Relaxed point defects in ZrHfN2 (P63/mmc)

Each is one defect in a periodic cell, named by the atoms that it adds and removes. Nearby atoms may have rearranged, and its site needn't be the most stable one. Unless it was free, the lattice is the bulk crystal's, which may come from another functional.

One N vacancy (Hf18N35Zr18), relaxed in r2SCAN:
71
Lattice="-9.5775 0 0 4.7887 -8.2943 0 0 0 10.721" pbc="T T T"
Zr -1.61 -8.287 0.015
Zr 1.61 -8.287 0.015
Zr 0 -5.539 0.006
Zr -7.973 -2.76 0.006
Zr -4.789 -2.78 0.015
Zr -1.604 -2.76 0.006
N -1.576 -6.454 1.31
N 1.576 -6.454 1.31
N -6.393 -3.667 1.31
N -3.185 -3.667 1.31
N 0 -3.686 1.304
N -7.969 -0.938 1.31
N -4.789 -0.922 1.3
N -1.609 -0.938 1.31
Hf -3.167 -7.388 2.696
Hf 0 -7.371 2.683
Hf 3.167 -7.388 2.696
Hf -4.789 -4.578 2.696
Hf -1.608 -4.615 2.675
Hf 1.608 -4.615 2.675
Hf -6.387 -1.844 2.683
Hf -3.191 -1.844 2.683
Hf 0 -1.829 2.675
N -4.789 -6.451 4.004
N -1.592 -6.452 4.062
N 1.592 -6.452 4.062
N -6.387 -3.682 4.062
N -3.191 -3.682 4.062
N 0 -3.686 4.06
N -7.978 -0.925 4.062
N -4.789 -0.922 4.067
N -1.599 -0.925 4.062
Zr -4.789 -8.285 5.337
Zr -6.377 -5.534 5.337
Zr -3.2 -5.534 5.337
Zr 0 -5.529 5.377
Zr -4.789 -2.761 5.369
Zr -1.596 -2.765 5.377
Zr 1.596 -2.765 5.377
Zr -6.382 -0.002 5.369
Zr -3.196 -0.002 5.369
N -3.201 -7.368 6.667
N 0 -7.378 6.672
N 3.201 -7.368 6.667
N -4.789 -4.617 6.667
N -1.606 -4.614 6.664
N 1.606 -4.614 6.664
N -6.38 -1.84 6.672
N -3.197 -1.84 6.672
N 0 -1.831 6.664
Hf -1.599 -6.449 8.047
Hf 1.599 -6.449 8.047
Hf -6.386 -3.69 8.047
Hf -3.191 -3.69 8.047
Hf 0 -3.686 8.04
Hf -7.985 -0.921 8.047
Hf -4.789 -0.922 8.047
Hf -1.593 -0.921 8.047
Hf -4.789 -6.451 8.069
N -3.176 -7.382 9.413
N 0 -7.379 9.427
N 3.176 -7.382 9.413
N -4.789 -4.589 9.413
N -1.596 -4.608 9.416
N 1.596 -4.608 9.416
N -6.379 -1.84 9.427
N -3.198 -1.84 9.427
N 0 -1.844 9.416
Zr -3.173 -5.519 10.716
Zr 3.173 -5.519 10.716
Zr 0 -0.022 10.716
